Relaxed crystal structures

TiMnP (P-62m), relaxed in PBE:
{"group": "P-62m", "cell": {"a": 6.206, "c": 3.386}, "sites": [["Ti", "3g", 0.5896, 0, 0.5], ["Mn", "3f", 0.2475, 0, 0], ["P", "2c", "1/3", "2/3", 0], ["P", "1b", 0, 0, 0.5]]}

Mn2Si2P (P-4c2), relaxed in PBE:
{"group": "P-4c2", "cell": {"a": 5.352, "c": 8.521}, "sites": [["Mn", "2b", 0.5, 0.5, 0.25], ["Mn", "2c", 0, 0, 0], ["Mn", "4i", 0, 0.5, 0.136], ["P", "4e", 0.1729, 0.1729, 0.25], ["Si", "8j", 0.2141, 0.3517, 0.917]]}

Mn2Ge2P (P-4c2), relaxed in PBE:
{"group": "P-4c2", "cell": {"a": 5.506, "c": 8.793}, "sites": [["Mn", "2b", 0.5, 0.5, 0.25], ["Mn", "2c", 0, 0, 0], ["Mn", "4i", 0, 0.5, 0.1408], ["P", "4e", 0.1736, 0.1736, 0.25], ["Ge", "8j", 0.2146, 0.3486, 0.9175]]}
